Relaxed structures from a DFT study of AlCl4 adsorbed on Al-terminated RuAl(100)

They can include metastable forms and reference structures, such as a clean host or a free molecule. Learned potentials proposed many of the starting structures, and made any amorphous part.

A slab (Al49Cl4Ru36), relaxed in rev-vdW-DF2 with the first 48 atoms held:
89
Lattice="10.7907 0 0 -4.1503 9.9606 0 0 0 27.5" pbc="T T F"
Al 0 0 6
Al 4.15 0.83 6
Al 8.3 1.66 6
Al 1.66 2.49 6
Al 5.81 3.32 6
Al -0.83 4.15 6
Al 3.32 4.98 6
Al 7.471 5.81 6
Al 0.83 6.64 6
Al 4.98 7.471 6
Al -1.66 8.3 6
Al 2.49 9.131 6
Ru 2.075 0.415 7.496
Ru 6.225 1.245 7.496
Ru -0.415 2.075 7.496
Ru 3.735 2.905 7.496
Ru 7.886 3.735 7.496
Ru 1.245 4.565 7.496
Ru 5.395 5.395 7.496
Ru -1.245 6.225 7.496
Ru 2.905 7.056 7.496
Ru 7.055 7.886 7.496
Ru 0.415 8.716 7.496
Ru 4.565 9.546 7.496
Al 0 0 8.993
Al 4.15 0.83 8.993
Al 8.3 1.66 8.993
Al 1.66 2.49 8.993
Al 5.81 3.32 8.993
Al -0.83 4.15 8.993
Al 3.32 4.98 8.993
Al 7.471 5.81 8.993
Al 0.83 6.64 8.993
Al 4.98 7.471 8.993
Al -1.66 8.3 8.993
Al 2.49 9.131 8.993
Ru 2.075 0.415 10.489
Ru 6.225 1.245 10.489
Ru -0.415 2.075 10.489
Ru 3.735 2.905 10.489
Ru 7.886 3.735 10.489
Ru 1.245 4.565 10.489
Ru 5.395 5.395 10.489
Ru -1.245 6.225 10.489
Ru 2.905 7.056 10.489
Ru 7.055 7.886 10.489
Ru 0.415 8.716 10.489
Ru 4.565 9.546 10.489
Al 0.04 0.009 12.017
Al 4.11 0.821 12.017
Al 8.315 1.662 11.959
Al 1.668 2.45 12.017
Al 5.798 3.316 11.958
Al -0.827 4.136 11.959
Al 3.321 4.968 11.958
Al 7.47 5.823 11.958
Al 0.827 6.654 11.958
Al 4.992 7.475 11.958
Al -1.667 8.341 12.017
Al 2.476 9.128 11.958
Ru 6.234 1.248 13.489
Ru -0.398 2.064 13.538
Ru 3.722 2.885 13.537
Ru 7.881 3.738 13.497
Ru 1.245 4.575 13.489
Ru 5.396 5.395 13.485
Ru -1.245 6.216 13.49
Ru 2.91 7.052 13.497
Ru 7.069 7.906 13.537
Ru 0.398 8.727 13.538
Ru 4.556 9.542 13.489
Ru 2.075 0.415 14.023
Al 8.299 1.667 14.763
Al 5.803 3.328 14.764
Al -0.837 4.149 14.763
Al 3.33 4.976 14.764
Al 7.461 5.814 14.764
Al 0.837 6.642 14.763
Al 4.988 7.463 14.764
Al 2.492 9.124 14.763
Al 4.314 0.861 14.95
Al 1.626 2.654 14.951
Al -1.626 8.137 14.95
Al 6.476 9.929 14.951
Al 2.075 0.415 16.589
Cl 4.305 0.86 17.311
Cl 1.629 2.644 17.312
Cl -1.628 8.147 17.312
Cl 6.486 9.93 17.311

A slab (Al49Cl4Ru36), relaxed in rev-vdW-DF2 with the first 48 atoms held:
89
Lattice="10.7907 0 0 -4.1503 9.9606 0 0 0 27.5" pbc="T T F"
Al 0 0 6
Al 4.15 0.83 6
Al 8.3 1.66 6
Al 1.66 2.49 6
Al 5.81 3.32 6
Al -0.83 4.15 6
Al 3.32 4.98 6
Al 7.471 5.81 6
Al 0.83 6.64 6
Al 4.98 7.471 6
Al -1.66 8.3 6
Al 2.49 9.131 6
Ru 2.075 0.415 7.496
Ru 6.225 1.245 7.496
Ru -0.415 2.075 7.496
Ru 3.735 2.905 7.496
Ru 7.886 3.735 7.496
Ru 1.245 4.565 7.496
Ru 5.395 5.395 7.496
Ru -1.245 6.225 7.496
Ru 2.905 7.056 7.496
Ru 7.055 7.886 7.496
Ru 0.415 8.716 7.496
Ru 4.565 9.546 7.496
Al 0 0 8.993
Al 4.15 0.83 8.993
Al 8.3 1.66 8.993
Al 1.66 2.49 8.993
Al 5.81 3.32 8.993
Al -0.83 4.15 8.993
Al 3.32 4.98 8.993
Al 7.471 5.81 8.993
Al 0.83 6.64 8.993
Al 4.98 7.471 8.993
Al -1.66 8.3 8.993
Al 2.49 9.131 8.993
Ru 2.075 0.415 10.489
Ru 6.225 1.245 10.489
Ru -0.415 2.075 10.489
Ru 3.735 2.905 10.489
Ru 7.886 3.735 10.489
Ru 1.245 4.565 10.489
Ru 5.395 5.395 10.489
Ru -1.245 6.225 10.489
Ru 2.905 7.056 10.489
Ru 7.055 7.886 10.489
Ru 0.415 8.716 10.489
Ru 4.565 9.546 10.489
Al 0.002 0.003 11.983
Al 4.139 0.826 11.97
Al 8.311 1.665 11.97
Al 1.657 2.483 11.983
Al 5.809 3.32 11.965
Al -0.828 4.154 11.98
Al 3.314 4.979 11.968
Al 7.476 5.819 11.974
Al 0.826 6.629 11.974
Al 4.991 7.473 11.969
Al -1.662 8.304 11.983
Al 2.488 9.13 11.965
Ru 6.228 1.247 13.512
Ru 3.728 2.906 13.519
Ru 7.88 3.741 13.527
Ru 5.396 5.394 13.516
Ru 2.908 7.053 13.515
Ru 7.067 7.897 13.55
Ru 0.413 8.708 13.524
Ru 4.563 9.546 13.518
Ru 2.059 0.41 13.557
Ru -0.403 2.074 13.551
Ru 1.25 4.547 13.551
Ru -1.246 6.24 13.553
Al 4.151 0.828 14.763
Al 8.304 1.662 14.78
Al 5.798 3.316 14.79
Al -0.833 4.149 14.8
Al 3.327 4.979 14.793
Al 7.466 5.822 14.799
Al 0.839 6.635 14.794
Al 4.984 7.472 14.78
Al 2.489 9.131 14.785
Al 1.676 2.465 14.885
Al -1.654 8.327 14.886
Al 6.615 9.958 14.871
Cl 6.182 9.87 17.392
Cl 2.075 2.278 17.472
Cl -1.36 8.654 17.474
Al 1.514 0.303 18.253
Cl 1.523 0.307 20.349
